Relaxed surfaces of Ba6Ga5N (R-3c)

Miller indices refer to the conventional cell with roughly a = 8.0 Å, c = 42.1 Å. A slab's termination, or an adsorbate's site, needn't be the most stable one. Unless it was free, the lattice is the bulk crystal's, which may come from another functional.

A (10-14) slab (24 Ba, 20 Ga and 4 N atoms), relaxed in RPBE with the first 28 atoms held:
48
Lattice="8.0627 0 0 0 17.0675 0 0 0 25.9672" pbc="T T F"
Ba 5.828 5.175 6.742
Ba 2.234 13.709 6.742
Ba 1.894 5.806 7.287
Ba 6.169 14.339 7.287
Ba 3.501 2.068 7.604
Ga 7.935 2.267 7.638
Ba 4.562 10.602 7.604
Ga 0.128 10.8 7.638
Ga 7.218 8.27 7.698
Ga 0.845 16.804 7.698
N 4.022 4.748 8.493
N 4.04 13.282 8.493
Ga 6.374 0.425 8.897
Ga 1.688 8.958 8.897
Ga 0.062 7.042 10.033
Ba 4.58 7.248 9.958
Ga 8.001 15.576 10.033
Ba 3.483 15.782 9.958
Ga 0.818 1.139 10.099
Ga 7.245 9.673 10.099
Ba 6.245 3.698 10.203
Ba 1.817 12.231 10.203
Ba 2.322 4.237 10.864
Ba 5.741 12.77 10.864
Ba 6.353 0.488 12.603
Ba 1.709 9.022 12.603
Ba 2.214 1.027 13.264
Ba 5.849 9.561 13.264
Ga 4.85 3.588 13.363
Ga 3.97 6.215 13.436
Ga 3.216 12.117 13.368
Ga 4.099 14.749 13.431
Ba 7.517 6.019 13.514
Ba 0.554 14.544 13.517
Ga 2.348 4.303 14.578
Ga 5.724 12.828 14.576
N 0.017 8.514 14.969
N 8.059 17.05 14.974
Ga 3.911 2.459 15.825
Ga 4.883 4.991 15.769
Ga 4.164 10.982 15.827
Ga 3.192 13.515 15.767
Ba 7.537 2.654 15.868
Ba 0.537 11.182 15.864
Ba 2.138 7.453 16.186
Ba 5.923 15.989 16.179
Ba 6.275 8.086 16.733
Ba 1.796 16.607 16.729

A (01-12) slab (24 Ba, 20 Ga and 4 N atoms), relaxed in r2SCAN with the first 16 atoms held:
48
Lattice="7.9001 0 0 0 14.7157 0 0 0 28.0085" pbc="T T F"
Ba 7.414 4.499 12.015
Ga 3.95 4.685 12.018
Ba 4.436 11.857 12.015
Ga 0 12.043 12.018
Ga 4.739 2.195 12.644
Ga 7.111 9.553 12.644
Ba 1.684 7.141 13.604
Ba 2.266 14.499 13.604
Ba 5.73 6.88 14.405
Ba 6.12 14.238 14.405
N 0 5.237 14.596
N 3.95 12.595 14.596
Ba 2.17 3.595 14.788
Ba 1.78 10.953 14.788
Ba 6.216 3.334 15.589
Ba 5.634 10.691 15.589
Ba 1.944 1.433 7.749
Ba 2.006 8.791 7.749
Ba 5.614 5.867 7.88
Ba 6.236 13.225 7.88
N 3.628 7.1 8.488
N 0.322 14.458 8.488
Ba 2.035 5.356 9.249
Ba 1.915 12.714 9.249
Ga 4.647 3.065 9.989
Ga 7.203 10.423 9.989
Ga 3.955 0.576 10.654
Ba 7.4 0.798 10.664
Ga 7.895 7.933 10.654
Ba 4.451 8.156 10.664
Ga 2.351 2.598 11.393
Ga 1.599 9.956 11.393
Ga 0.734 0.929 16.553
Ga 3.216 8.287 16.553
Ga 4.063 5.782 17.242
Ga 7.787 13.14 17.242
Ba 0.62 5.884 17.252
Ba 3.33 13.242 17.252
Ga 6.146 0.495 17.8
Ga 5.704 7.853 17.8
Ga 7.563 2.508 18.624
Ga 4.287 9.866 18.624
Ba 3.261 2.31 18.704
Ba 0.689 9.668 18.704
Ga 0.743 0.115 19.112
Ga 3.207 7.473 19.112
Ba 5.791 5.482 20.06
Ba 6.059 12.839 20.06

A (11-20) slab (36 Ba, 30 Ga and 6 N atoms), relaxed in r2SCAN:
72
Lattice="13.6833 0 0 4.5611 13.991 0 0 0 27.2595" pbc="T T F"
Ba 13.724 0.834 7.99
Ba 9.081 6.161 7.99
Ba 8.258 1.838 8.062
Ga 11.403 3.498 8.067
Ba 14.547 5.158 8.062
Ga 5.437 10.496 9.093
Ga 8.247 10.491 9.093
Ba 4.651 1.288 9.212
Ba 4.471 5.708 9.212
Ga 6.855 8.406 9.743
Ga 6.828 12.58 9.743
N 6.98 0.35 9.832
Ga 11.08 1.394 9.839
Ga 11.725 5.602 9.839
N 15.826 6.646 9.832
Ba 13.861 8.342 10.042
Ba 13.506 12.644 10.042
Ga 12.853 3.265 10.345
Ga 9.953 3.731 10.345
Ba 3.675 8.521 11.269
Ba 10.008 12.465 11.269
Ba 9.923 8.484 11.427
Ba 17.444 12.502 11.427
Ga 6.842 10.493 11.482
Ba 1.616 1.451 11.931
Ba 7.506 5.544 11.931
Ba 7.635 1.655 11.952
Ba 15.171 5.341 11.952
Ga 4.561 3.498 12.12
Ga 12.349 10.468 12.747
Ga 15.017 10.519 12.747
Ba 11.503 1.507 13.17
Ba 11.303 5.489 13.17
N 0 0 13.63
N 9.122 6.995 13.63
Ga 13.726 8.294 13.559
Ga 13.641 12.693 13.559
Ga 4.604 1.298 13.7
Ga 4.518 5.697 13.7
Ba 6.941 8.502 14.089
Ba 6.742 12.484 14.089
Ga 3.227 3.472 14.513
Ga 5.895 3.523 14.513
Ga 13.683 10.493 15.139
Ba 10.739 8.447 15.329
Ba 3.074 8.65 15.307
Ba 10.609 12.336 15.307
Ba 16.628 12.54 15.329
Ba 0.801 1.489 15.832
Ga 11.403 3.498 15.777
Ba 8.322 5.507 15.832
Ba 8.236 1.526 15.991
Ba 14.569 5.47 15.991
Ga 8.292 10.26 16.914
Ga 5.392 10.726 16.914
Ba 4.739 1.347 17.218
Ba 4.384 5.649 17.218
N 2.419 7.345 17.428
Ga 6.519 8.389 17.42
Ga 7.164 12.597 17.42
N 11.265 13.641 17.428
Ga 11.416 1.411 17.517
Ga 11.389 5.585 17.517
Ba 13.773 8.283 18.047
Ba 13.593 12.703 18.047
Ga 9.998 3.5 18.167
Ga 12.808 3.495 18.167
Ba 3.697 8.833 19.197
Ga 6.842 10.493 19.192
Ba 9.986 12.153 19.197
Ba 9.163 7.83 19.27
Ba 4.52 13.157 19.27

A (10-11) slab (24 Ba, 20 Ga and 4 N atoms), relaxed in r2SCAN with the first 24 atoms held:
48
Lattice="7.9001 0 0 -3.95 14.1756 0 0 0 30.7217" pbc="T T F"
Ga 3.95 5.964 12.276
Ba -0.486 5.797 12.359
Ga 2.372 3.819 12.625
Ba 1.684 8.874 12.558
Ba -2.266 12.94 12.693
Ba -0.486 1.841 12.892
Ga 3.95 1.674 12.975
Ba -2.17 9.01 13.389
Ga 4.739 4.039 13.975
N 0 7.638 14.314
Ga 3.161 11.237 14.653
Ba 2.17 6.267 15.238
Ba 0.486 13.436 15.735
Ga 3.95 13.602 15.652
Ba 2.266 2.337 15.934
Ga -2.372 11.457 16.002
Ba -1.684 6.402 16.069
Ba 0.486 9.479 16.268
Ga 3.95 9.312 16.351
Ba 6.12 2.472 16.766
Ga 3.161 11.677 17.351
N 3.95 1.101 17.69
Ga 0.789 4.7 18.029
Ba -2.17 13.905 18.614
Ga -0.896 10.228 8.159
Ba 4.383 12.123 8.954
Ga 0.064 12.494 8.996
Ba 6.138 1.253 9.22
Ba 4.366 7.869 9.347
Ga 1.509 10.3 9.464
Ga -0.253 8.381 9.798
Ba 2.206 1.462 9.999
N -0.002 0.155 10.65
Ga -0.754 10.752 10.898
Ga 4.781 3.649 11.283
Ba 1.804 12.816 11.919
Ba 3.455 6.771 18.84
Ga -0.022 7.048 19.021
Ga 6.294 4.867 19.291
Ba -2.333 9.862 19.338
Ba 1.728 14.115 19.322
Ga -0.106 2.772 19.696
Ba 3.437 3.015 19.848
Ba 1.943 9.966 20.144
Ga 0.764 5.067 20.671
N 3.834 8.292 20.892
Ba -1.874 7.102 21.899
Ba 2.338 7.268 22.622
